Relaxed crystal structures

Sc5O6 (C2/m), relaxed in r2SCAN:
{"group": "C2/m", "cell": {"a": 5.395, "b": 9.332, "c": 5.359, "beta": 109.36}, "sites": [["Sc", "2a", 0, 0, 0], ["Sc", "4g", 0, 0.3415, 0], ["Sc", "4h", 0, 0.1666, 0.5], ["O", "4i", 0.2396, 0, 0.7514], ["O", "8j", 0.239, 0.1736, 0.239]]}

Sc3O4 (Cmmm), relaxed in r2SCAN:
{"group": "Cmmm", "cell": {"a": 6.283, "b": 8.584, "c": 3.142}, "sites": [["Sc", "2a", 0, 0, 0], ["Sc", "4f", 0.25, 0.25, 0.5], ["O", "4h", 0.2196, 0, 0.5], ["O", "4i", 0, 0.2439, 0]]}

Sc3O4 (I4/mmm), relaxed in r2SCAN:
{"group": "I4/mmm", "cell": {"a": 4.33, "c": 8.706}, "sites": [["Sc", "2b", 0, 0, 0.5], ["Sc", "4d", 0, 0.5, 0.25], ["O", "4c", 0, 0.5, 0], ["O", "4e", 0, 0, 0.2622]]}

CaScO2 (Fd-3m), relaxed in r2SCAN:
{"group": "Fd-3m", "origin": 2, "cell": {"a": 9.191}, "sites": [["Ca", "16c", 0, 0, 0], ["Sc", "16d", 0.5, 0.5, 0.5], ["O", "32e", 0.2577, 0.2577, 0.2577]]}

Sc3O4 (Fd-3m), relaxed in r2SCAN:
{"group": "Fd-3m", "origin": 2, "cell": {"a": 8.855}, "sites": [["Sc", "8a", 0.125, 0.125, 0.125], ["Sc", "16d", 0.5, 0.5, 0.5], ["O", "32e", 0.2571, 0.2571, 0.2571]]}

Sc3O4 (Fd-3m), relaxed in PBEsol:
{"group": "Fd-3m", "origin": 2, "cell": {"a": 8.806}, "sites": [["Sc", "8a", 0.125, 0.125, 0.125], ["Sc", "16d", 0.5, 0.5, 0.5], ["O", "32e", 0.2571, 0.2571, 0.2571]]}

Ca3Sc4O8 (R-3m), relaxed in r2SCAN:
{"group": "R-3m", "cell": {"a": 6.487, "c": 15.586}, "sites": [["Ca", "9d", 0.5, 0, 0.5], ["Sc", "3b", 0, 0, 0.5], ["Sc", "9e", 0.5, 0, 0], ["O", "6c", 0, 0, 0.2574], ["O", "18h", 0.1847, 0.8153, 0.0825]]}

Mg3Sc4O8 (R-3m), relaxed in r2SCAN:
{"group": "R-3m", "cell": {"a": 6.065, "c": 15.361}, "sites": [["Mg", "9d", 0.5, 0, 0.5], ["Sc", "3b", 0, 0, 0.5], ["Sc", "9e", 0.5, 0, 0], ["O", "6c", 0, 0, 0.2431], ["O", "18h", 0.1713, 0.8287, 0.0886]]}

MgSc2O4 (Imma), relaxed in r2SCAN:
{"group": "Imma", "cell": {"a": 6.257, "b": 6.227, "c": 8.474}, "sites": [["Sc", "4a", 0, 0, 0], ["Sc", "4c", 0.25, 0.25, 0.25], ["Mg", "4b", 0, 0, 0.5], ["O", "8h", 0, 0.0311, 0.248], ["O", "8i", 0.2432, 0.25, 0.0062]]}

CaSc2O4 (Imma), relaxed in r2SCAN:
{"group": "Imma", "cell": {"a": 6.465, "b": 6.464, "c": 8.839}, "sites": [["Sc", "4a", 0, 0, 0], ["Sc", "4c", 0.25, 0.25, 0.25], ["Ca", "4b", 0, 0, 0.5], ["O", "8h", 0, 0.0406, 0.2383], ["O", "8i", 0.229, 0.25, 0.0131]]}

YSc2O4 (Cmcm), relaxed in r2SCAN:
{"group": "Cmcm", "cell": {"a": 3.12, "b": 10.33, "c": 10.291}, "sites": [["Y", "4c", 0, 0.3793, 0.25], ["Sc", "8f", 0, 0.1287, 0.0688], ["O", "4c", 0, 0.0389, 0.25], ["O", "4b", 0, 0.5, 0], ["O", "8f", 0, 0.2263, 0.6149]]}

Ca2Sc4O7 (P-1), relaxed in r2SCAN:
{"group": "P-1", "cell": {"a": 5.471, "b": 5.5, "c": 5.617, "alpha": 100.86, "beta": 98.46, "gamma": 99.98}, "sites": [["Ca", "2i", 0.5619, 0.2668, 0.136], ["Sc", "2i", 0.1396, 0.5595, 0.2749], ["Sc", "2i", 0.2727, 0.1415, 0.5673], ["O", "1h", 0.5, 0.5, 0.5], ["O", "2i", 0.3718, 0.9103, 0.2536], ["O", "2i", 0.2024, 0.3693, 0.9138], ["O", "2i", 0.9321, 0.2243, 0.3873]]}

Ca3Sc4O8 (R-3m), relaxed in r2SCAN:
{"group": "R-3m", "cell": {"a": 6.349, "c": 16.29}, "sites": [["Ca", "9e", 0.5, 0, 0], ["Sc", "3b", 0, 0, 0.5], ["Sc", "9d", 0.5, 0, 0.5], ["O", "6c", 0, 0, 0.2426], ["O", "18h", 0.1714, 0.8286, 0.0959]]}

Ca3Sc4O8 (Cmcm), relaxed in r2SCAN:
{"group": "Cmcm", "cell": {"a": 3.144, "b": 10.705, "c": 21.669}, "sites": [["Sc", "8f", 0, 0.1362, 0.0301], ["Ca", "8f", 0, 0.4075, 0.0979], ["Sc", "8f", 0, 0.6712, 0.1673], ["Ca", "4c", 0, 0.9199, 0.25], ["O", "4b", 0, 0.5, 0], ["O", "8f", 0, 0.7624, 0.0621], ["O", "8f", 0, 0.059, 0.1261], ["O", "8f", 0, 0.2982, 0.1856], ["O", "4c", 0, 0.5794, 0.25]]}

Ca3Sc4O8 (C2/m), relaxed in r2SCAN:
{"group": "C2/m", "cell": {"a": 10.721, "b": 3.157, "c": 21.84, "beta": 100.82}, "sites": [["Sc", "2a", 0, 0, 0], ["Sc", "2c", 0, 0, 0.5], ["Sc", "4i", 0.7644, 0, 0.0682], ["Sc", "4i", 0.8184, 0, 0.2351], ["Sc", "4i", 0.405, 0, 0.3719], ["Ca", "4i", 0.5394, 0, 0.1495], ["Ca", "4i", 0.1081, 0, 0.3032], ["Ca", "4i", 0.7011, 0, 0.4357], ["O", "4i", 0.3706, 0, 0.0299], ["O", "4i", 0.1324, 0, 0.0823], ["O", "4i", 0.8807, 0, 0.152], ["O", "4i", 0.183, 0, 0.2146], ["O", "4i", 0.447, 0, 0.2764], ["O", "4i", 0.7693, 0, 0.3369], ["O", "4i", 0.0432, 0, 0.4021], ["O", "4i", 0.3607, 0, 0.4659]]}

Ca3Sc4O8 (P4332), relaxed in r2SCAN:
{"group": "P4_332", "cell": {"a": 9.115}, "sites": [["Sc", "4b", 0.625, 0.625, 0.625], ["Sc", "12d", 0.125, 0.3727, 0.8773], ["Ca", "12d", 0.125, 0.6308, 0.6192], ["O", "8c", 0.3812, 0.3812, 0.3812], ["O", "24e", 0.1147, 0.1147, 0.392]]}
